Relaxed surfaces of BaHMnPCa2F4 (R3m)

Miller indices refer to the conventional cell with roughly a = 4.1 Å, c = 34.5 Å. A slab's termination, or an adsorbate's site, needn't be the most stable one. Unless it was free, the lattice is the bulk crystal's, which may come from another functional.

A (11-20) slab (12 Ba, 24 Ca, 48 F, 12 H, 12 Mn and 12 P atoms), relaxed in r2SCAN with the first 40 atoms held:
120
Lattice="7.0925 0 0 -2.3833 22.9707 0 0 0 26.0217" pbc="T T F"
Ba -0.001 0.001 11.994
H 4.731 0.855 11.985
Mn 4.733 2.645 11.983
P 2.362 3.138 11.981
Ca -0.003 5.072 11.994
F 4.723 5.799 11.994
F -0.008 7.341 11.989
Ca 4.72 8.095 11.99
F 2.354 8.755 11.993
F 4.715 10.38 11.988
Ba 2.354 11.486 11.994
H -0.007 12.34 11.985
Mn -0.005 14.13 11.983
P 4.716 14.623 11.981
Ca 2.352 16.558 11.994
F -0.015 17.284 11.994
F 2.347 18.826 11.989
Ca -0.018 19.58 11.99
F 4.709 20.24 11.993
F -0.023 21.865 11.988
Ba 3.546 0.001 14.027
H 1.185 0.855 14.037
Mn 1.187 2.645 14.038
P 5.908 3.138 14.041
Ca 3.544 5.072 14.028
F 1.177 5.799 14.027
F 3.539 7.341 14.033
Ca 1.174 8.095 14.032
F 5.901 8.755 14.029
F 1.169 10.38 14.034
Ba -1.192 11.486 14.027
H 3.539 12.34 14.037
Mn 3.541 14.13 14.038
P 1.17 14.623 14.041
Ca -1.194 16.558 14.028
F 3.531 17.284 14.027
F -1.199 18.826 14.033
Ca 3.528 19.58 14.032
F 1.163 20.24 14.029
F 3.524 21.865 14.034
H 4.948 1.025 7.355
H 0.21 12.51 7.355
Ba 2.628 11.436 7.682
Ba -2.11 22.921 7.682
P 2.133 3.195 7.837
F 4.941 10.275 7.775
P 4.488 14.681 7.837
F 0.203 21.761 7.775
Mn 4.422 2.624 7.907
Mn -0.316 14.11 7.907
F -0.023 7.392 8.129
F 2.66 8.83 8.092
F 2.332 18.877 8.129
F -2.078 20.316 8.092
F 4.906 5.832 8.226
F 0.168 17.317 8.226
Ca 0.008 5.153 8.26
Ca 4.818 8.096 8.329
Ca 2.362 16.639 8.26
Ca 0.08 19.581 8.329
Ba 3.645 0.027 9.793
F 1.285 10.487 9.763
Ba -1.093 11.513 9.793
F 3.64 21.972 9.763
H 1.2 0.754 9.856
Mn 1.17 2.571 9.942
P 5.851 3.044 9.882
Ca 3.516 5.024 9.945
H 3.554 12.239 9.856
Mn 3.525 14.056 9.942
P 1.113 14.529 9.882
Ca -1.222 16.509 9.945
Ca 1.27 8.175 9.953
Ca 3.625 19.661 9.953
F 1.202 5.842 10.065
F 3.57 7.327 10.084
F 5.962 8.863 10.099
F 3.556 17.327 10.065
F -1.168 18.813 10.084
F 1.224 20.348 10.099
F 0.024 7.327 15.938
F 2.416 8.863 15.922
F 2.378 18.813 15.938
F 4.771 20.348 15.922
F 4.748 5.842 15.956
F 0.01 17.327 15.956
Mn 4.717 2.571 16.08
P 2.304 3.044 16.14
Ca -0.03 5.024 16.077
Ca 4.817 8.175 16.069
Mn -0.021 14.056 16.08
P 4.659 14.529 16.14
Ca 2.325 16.509 16.077
Ca 0.079 19.661 16.069
Ba 0.098 0.027 16.228
H 4.746 0.754 16.166
Ba 2.453 11.513 16.228
H 0.008 12.239 16.166
F 4.832 10.487 16.258
F 0.094 21.972 16.258
Ca 1.272 8.096 17.693
Ca 3.627 19.581 17.693
Ca 3.554 5.153 17.762
F 1.36 5.832 17.796
Ca -1.184 16.639 17.762
F 3.714 17.317 17.796
F 3.524 7.392 17.893
F -0.886 8.83 17.93
F -1.214 18.877 17.893
F 1.468 20.316 17.93
Mn 0.875 2.624 18.115
Mn 3.23 14.11 18.115
P 5.68 3.195 18.185
F 1.395 10.275 18.247
P 0.942 14.681 18.185
F 3.749 21.761 18.247
Ba -0.918 11.436 18.34
Ba 1.436 22.921 18.34
H 1.402 1.025 18.667
H 3.757 12.51 18.667
